Relaxed surfaces of Ca2GaIrC6 (P-6m2)

Miller indices refer to the conventional cell with roughly a = 4.3 Å, c = 8.6 Å. A slab's termination, or an adsorbate's site, needn't be the most stable one. Unless it was free, the lattice is the bulk crystal's, which may come from another functional.

A (0001) slab (12 C, 4 Ca, 2 Ga and 2 Ir atoms), relaxed in r2SCAN with the first 9 atoms held:
20
Lattice="4.2935 0 0 -2.1467 3.7183 0 0 0 29.8107" pbc="T T F"
Ir 2.147 1.239 11.812
Ga 0 2.479 11.812
Ca 0 0 13.697
C 1.431 0 16.114
C 2.862 0 16.114
C -0.716 1.239 16.114
C 0.716 1.239 16.114
C -1.431 2.479 16.114
C 1.431 2.479 16.114
C 1.43 0 7.477
C 2.863 0 7.477
C -0.715 1.239 7.477
C 0.715 1.239 7.477
C -1.432 2.48 7.477
C 1.432 2.48 7.477
Ca 0 0 9.951
Ca 0 0 18.506
Ga 0 2.479 20.371
Ir 2.147 1.239 20.49
Ca 0 0 22.172

A (10-13) slab (30 C, 10 Ca, 5 Ga and 5 Ir atoms), relaxed in r2SCAN with the first 18 atoms held:
50
Lattice="4.2935 0 0 2.1467 14.0873 0 0 0 25.6173" pbc="T T F"
Ir 4.293 0.664 10.916
Ca 4.293 3.779 10.895
C 1.431 7.217 11.295
C 2.862 7.217 11.295
C 3.578 6.236 12.052
C 5.009 6.236 12.052
Ga 2.147 12.789 12.43
Ca 2.147 9.675 12.451
C 1.431 5.255 12.809
C 2.862 5.255 12.809
Ca 2.147 0.834 13.166
Ir 4.293 11.807 13.187
C 0.715 4.273 13.566
C 3.578 4.273 13.566
C 1.431 3.292 14.323
C 2.862 3.292 14.323
Ca 4.293 6.73 14.722
Ga 4.293 9.845 14.701
Ga 4.294 4.068 7.767
C 3.598 12.374 7.848
C 4.989 12.374 7.848
Ca 4.293 0.375 7.902
C 2.876 11.214 8.297
C 5.711 11.214 8.297
Ir 2.147 3.534 8.695
Ca 2.147 6.346 8.85
C 3.574 10.151 8.946
C 5.013 10.151 8.946
C 1.433 9.134 9.684
C 2.861 9.134 9.685
Ga 2.147 1.618 10.165
Ca 4.293 12.546 10.3
C 3.579 8.157 10.462
C 5.008 8.157 10.462
C 0.714 2.334 15.13
C 3.579 2.334 15.13
Ca 2.147 12.037 15.346
Ir 2.147 9.003 15.429
C 1.433 1.366 15.916
C 2.86 1.366 15.916
C 0.719 0.36 16.669
C 3.575 0.36 16.669
Ca 2.147 4.145 16.925
Ga 2.147 7.198 17.057
C 3.564 13.398 17.341
C 5.023 13.398 17.341
Ir 4.294 6.095 17.391
Ca 4.294 10.128 17.76
C 2.844 12.243 17.8
C 5.743 12.243 17.8

A (10-11) slab (24 C, 8 Ca, 4 Ga and 4 Ir atoms), relaxed in r2SCAN with the first 14 atoms held:
40
Lattice="4.2935 0 0 2.1467 9.3727 0 0 0 28.2828" pbc="T T F"
Ir 2.147 1.49 12.061
Ca 2.147 8.641 12.451
C 1.431 5.931 12.63
C 2.862 5.931 12.63
C 3.578 5.439 13.768
C 5.009 5.439 13.768
Ca 4.293 2.729 13.947
Ga 2.147 0.507 14.336
C 1.431 4.948 14.905
C 2.862 4.948 14.905
Ir 4.293 0.015 15.474
Ca 4.293 7.166 15.864
C 3.578 4.456 16.043
C 5.009 4.456 16.043
Ga 2.147 3.681 7.72
C 2.809 8.15 8.271
C 5.778 8.15 8.271
Ca 2.147 0.788 8.622
Ir 4.293 3.108 8.746
C 3.581 7.444 9.23
C 5.006 7.444 9.23
C 2.863 6.911 10.351
C 5.724 6.911 10.351
Ca 2.147 4.16 10.639
Ga 4.293 1.924 10.861
C 3.582 6.427 11.496
C 5.005 6.427 11.496
C 1.436 3.981 17.182
C 2.858 3.981 17.182
Ca 2.147 1.124 17.603
Ga 2.147 8.274 17.682
C 3.579 3.516 18.332
C 5.008 3.516 18.332
Ir 4.293 7.748 18.76
Ca 2.147 5.68 19.226
C 1.431 2.896 19.423
C 2.863 2.896 19.423
C 0.676 1.957 20.183
C 3.618 1.957 20.183
Ca 2.147 9.081 20.629

A (10-12) slab (24 C, 8 Ca, 4 Ga and 4 Ir atoms), relaxed in r2SCAN with the first 15 atoms held:
40
Lattice="4.2935 0 0 0 11.3721 0 0 0 25.3348" pbc="T T F"
Ga 2.147 2.444 11.261
C 1.431 8.13 11.261
C 2.862 8.13 11.261
Ca 0 4.681 11.556
Ca 2.147 10.769 11.903
Ir 0 1.634 12.199
C 0.716 7.32 12.199
C 3.578 7.32 12.199
C 1.431 6.509 13.136
C 2.862 6.509 13.136
Ga 0 0.013 14.074
C 0.715 5.699 14.074
C 3.578 5.699 14.074
Ca 2.147 2.249 14.369
Ca 0 8.337 14.716
C 1.488 0.121 7.715
C 2.806 0.121 7.715
C 0.709 10.524 8.409
C 3.585 10.524 8.409
Ga 0 4.901 8.508
Ca 0 1.871 8.794
Ca 2.147 7.011 8.89
C 1.432 9.688 9.329
C 2.862 9.688 9.329
Ir 2.147 4.17 9.468
C 0.712 8.904 10.296
C 3.581 8.904 10.296
Ir 2.147 10.593 14.925
C 1.434 4.922 15.034
C 2.859 4.922 15.034
C 0.714 4.138 15.999
C 3.579 4.138 15.999
Ga 2.147 8.989 16.814
C 1.437 3.256 16.883
C 2.857 3.256 16.883
Ca 0 11.219 17.258
C 0.66 2.239 17.51
C 3.633 2.239 17.51
Ca 2.147 6.072 17.479
Ir 0 8.117 17.49

A (11-21) slab (30 C, 10 Ca, 5 Ga and 5 Ir atoms), relaxed in r2SCAN:
50
Lattice="7.4365 0 0 3.7183 8.8674 0 0 0 24.2644" pbc="T T F"
Ca 7.318 2.354 7.181
C 3.674 0.184 7.691
C 6.159 0.387 7.84
C 1.187 0.441 7.856
Ga 2.542 4.522 8.056
Ir 4.999 4.406 8.185
Ca 7.207 6.304 8.193
C 8.64 8.747 8.349
C 6.152 8.81 8.367
C 7.396 0.018 8.456
Ca 3.843 2.055 9.301
C 3.682 8.213 9.738
C 6.155 8.234 9.723
C 8.644 8.182 9.707
Ga 6.352 3.799 10.057
Ir 8.809 3.826 10.088
C 4.924 8.021 10.412
C 7.401 8.012 10.391
C 9.878 7.993 10.402
Ca 3.847 5.491 10.572
Ca 7.575 1.388 11.554
C 7.402 7.636 11.776
C 9.882 7.65 11.79
C 4.925 7.67 11.802
Ga 2.641 3.134 12.132
Ir 5.132 3.134 12.132
C 3.684 7.501 12.488
C 6.164 7.486 12.474
C 8.643 7.466 12.463
Ca 7.575 4.881 12.71
Ca 3.847 0.778 13.692
C 3.683 7.124 13.873
C 6.16 7.144 13.863
C 8.642 7.115 13.852
Ir 1.372 2.443 14.177
Ga 6.352 2.47 14.208
C 7.4 6.923 14.526
C 9.874 6.902 14.542
C 4.926 6.954 14.558
Ca 3.843 4.214 14.963
C 7.396 6.251 15.808
C 9.871 6.326 15.898
C 4.922 6.389 15.915
Ir 4.999 1.863 16.08
Ca 10.925 8.832 16.072
Ga 2.542 1.746 16.208
C 8.623 5.827 16.408
C 6.159 5.882 16.424
C 3.674 6.085 16.573
Ca 7.318 3.914 17.083
